Relaxed structures: HfVGa

Films of HfVGa with (100) faces were cut to different thicknesses. Each has the bulk's composition, and bare surfaces. Indices refer to the conventional cell of the ordered crystal (P4/nmm). The in-plane lattice was held at the bulk's, and all atoms relaxed.

The (100) surface of HfVGa (P4/nmm), 3.7 Å film, relaxed in r2SCAN:
6
Lattice="3.7092 0 0 0 7.2812 0 0 0 14.8392" pbc="T T F"
Ga 1.855 5.452 6.273
V 0 0.084 6.647
Hf 1.855 2.511 6.752
Hf 0 4.77 8.087
V 1.855 7.197 8.192
Ga 0 1.83 8.566

The (100) surface of HfVGa (P4/nmm), 3.7 Å film, relaxed in PBEsol:
6
Lattice="3.6783 0 0 0 7.2507 0 0 0 14.8392" pbc="T T F"
Ga 1.839 5.455 6.227
V 0 0.125 6.655
Hf 1.839 2.523 6.791
Hf 0 4.727 8.048
V 1.839 7.125 8.184
Ga 0 1.795 8.612

The (100) surface of HfVGa (P4/nmm), 5.5 Å film, relaxed in r2SCAN:
9
Lattice="3.7092 0 0 0 7.2812 0 0 0 16.6783" pbc="T T F"
Ga 1.855 5.425 6.445
Hf 1.855 2.454 6.486
V 0 0.012 6.765
V 1.855 0.092 8.339
Ga 0 1.993 8.339
Hf 0 4.737 8.339
V 0 0.012 9.913
Hf 1.855 2.454 10.193
Ga 1.855 5.425 10.234

The (100) surface of HfVGa (P4/nmm), 5.5 Å film, relaxed in PBEsol:
9
Lattice="3.6783 0 0 0 7.2507 0 0 0 16.6783" pbc="T T F"
Ga 1.839 5.394 6.418
Hf 1.839 2.463 6.505
V 0 7.241 6.826
V 1.839 0.105 8.339
Ga 0 1.996 8.339
Hf 0 4.712 8.339
V 0 7.241 9.852
Hf 1.839 2.463 10.174
Ga 1.839 5.394 10.261

The (100) surface of HfVGa (P4/nmm), 7.4 Å film, relaxed in r2SCAN:
12
Lattice="3.7092 0 0 0 7.2812 0 0 0 18.5175" pbc="T T F"
Ga 1.855 5.507 6.357
Hf 1.855 2.461 6.589
V 0 0.064 6.665
Hf 0 4.676 8.193
V 1.855 0.035 8.327
Ga 0 1.9 8.452
Ga 1.855 5.381 10.066
V 0 7.246 10.191
Hf 1.855 2.605 10.324
Hf 0 4.821 11.928
V 1.855 7.217 11.853
Ga 0 1.775 12.16

The (100) surface of HfVGa (P4/nmm), 7.4 Å film, relaxed in PBEsol:
12
Lattice="3.6783 0 0 0 7.2507 0 0 0 18.5175" pbc="T T F"
Ga 1.839 5.52 6.352
Hf 1.839 2.463 6.607
V 0 0.105 6.708
Hf 0 4.652 8.171
V 1.839 0.047 8.351
Ga 0 1.912 8.48
Ga 1.839 5.338 10.037
V 0 7.204 10.166
Hf 1.839 2.599 10.346
V 1.839 7.146 11.809
Hf 0 4.788 11.91
Ga 0 1.731 12.165

The (100) surface of HfVGa (P4/nmm), 9.2 Å film, relaxed in r2SCAN:
15
Lattice="3.7092 0 0 0 7.2812 0 0 0 20.3567" pbc="T T F"
Ga 1.855 5.45 6.41
Hf 1.855 2.444 6.536
V 0 0.01 6.677
V 1.855 0.036 8.346
Hf 0 4.698 8.287
Ga 0 1.892 8.374
V 0 0.015 10.178
Hf 1.855 2.643 10.178
Ga 1.855 5.447 10.178
V 1.855 0.036 12.01
Ga 0 1.892 11.983
Hf 0 4.698 12.069
V 0 0.01 13.68
Hf 1.855 2.444 13.82
Ga 1.855 5.45 13.947

The (100) surface of HfVGa (P4/nmm), 9.2 Å film, relaxed in PBEsol:
15
Lattice="3.6783 0 0 0 7.2507 0 0 0 20.3567" pbc="T T F"
Ga 1.839 5.439 6.414
Hf 1.839 2.434 6.564
V 0 0.03 6.72
Hf 0 4.66 8.283
V 1.839 0.033 8.37
Ga 0 1.882 8.403
V 0 0.001 10.178
Hf 1.839 2.646 10.178
Ga 1.839 5.41 10.178
V 1.839 0.033 11.987
Ga 0 1.882 11.954
Hf 0 4.66 12.074
V 0 0.03 13.637
Hf 1.839 2.434 13.793
Ga 1.839 5.439 13.943
